Relaxed point defects in Sr5La2Pd17 (P-3m1)

Each is one defect in a periodic cell, named by the atoms that it adds and removes. Nearby atoms may have rearranged, and its site needn't be the most stable one. Unless it was free, the lattice is the bulk crystal's, which may come from another functional.

One Pd vacancy (La6Pd50Sr15), relaxed in r2SCAN:
71
Lattice="0 0 -18.1482 8.2322 4.7528 -18.1482 8.2322 -4.7528 18.1482" pbc="T T T"
La 8.232 4.752 -32.598
Pd 8.232 3.175 -29.531
Sr 5.488 3.169 -27.798
Pd 6.868 3.965 -24.924
Sr 8.232 1.576 -23.264
Pd 5.488 3.169 -22.689
La 8.232 4.747 -21.849
Pd 6.857 2.375 -20.426
Pd 9.608 2.375 -20.426
Pd 2.902 1.493 -18.165
Pd 13.562 1.493 -18.165
Pd 8.232 1.767 -18.165
Pd 5.488 3.169 -18.132
Pd 2.738 -0.009 -15.877
Pd 8.232 -0.006 -15.919
Pd 13.727 -0.009 -15.877
Pd 6.849 2.375 -15.877
Pd 9.615 2.375 -15.877
La 5.487 0.001 -14.45
La 10.977 0.001 -14.45
Pd 8.232 1.583 -13.629
Sr 5.488 3.169 -13.013
Pd 5.491 -1.574 -11.384
Pd 10.973 -1.574 -11.384
Pd 4.122 0.789 -11.383
Pd 6.853 0.785 -11.384
Pd 9.612 0.785 -11.384
Pd 12.342 0.789 -11.383
Sr 8.232 -1.584 -9.65
Sr 2.744 -1.584 -9.65
Pd 5.489 -0.001 -9.076
Pd 10.975 -0.001 -9.076
Sr 8.232 1.583 -8.498
Pd 1.364 -0.788 -6.775
Pd 4.124 -0.787 -6.775
Pd 6.852 -0.788 -6.757
Pd 9.612 -0.788 -6.757
Pd 12.341 -0.787 -6.775
Pd 5.487 1.575 -6.775
Pd 10.977 1.575 -6.775
Sr 5.495 -3.164 -5.116
Sr 10.969 -3.164 -5.116
Pd 2.744 -1.584 -4.541
Pd 8.232 -1.584 -4.496
La 5.483 0.003 -3.701
La 10.981 0.003 -3.701
Pd 4.116 -2.373 -2.277
Pd 12.348 -2.373 -2.277
Pd 2.741 -0.002 -2.277
Pd 13.724 -0.002 -2.277
Pd 6.852 -2.381 -2.232
Pd 9.613 -2.381 -2.232
Pd 8.232 0.01 -2.232
Sr 8.232 -4.526 -0.001
Pd 2.744 -1.584 0.016
Sr 5.684 -0.113 -0.001
Sr 10.78 -0.113 -0.001
Pd 6.866 -2.373 2.229
Pd 9.599 -2.373 2.229
Pd 4.112 -2.366 2.272
Pd 12.353 -2.366 2.272
Pd 5.49 -3.168 4.519
Pd 10.975 -3.168 4.519
Sr 2.744 -1.584 5.136
Sr 8.232 -1.584 5.114
Pd 6.87 -3.963 6.764
Pd 9.594 -3.963 6.764
Pd 8.232 -4.752 9.072
Sr 5.489 -3.168 9.65
Sr 10.975 -3.168 9.65
Pd 8.232 -3.177 11.391
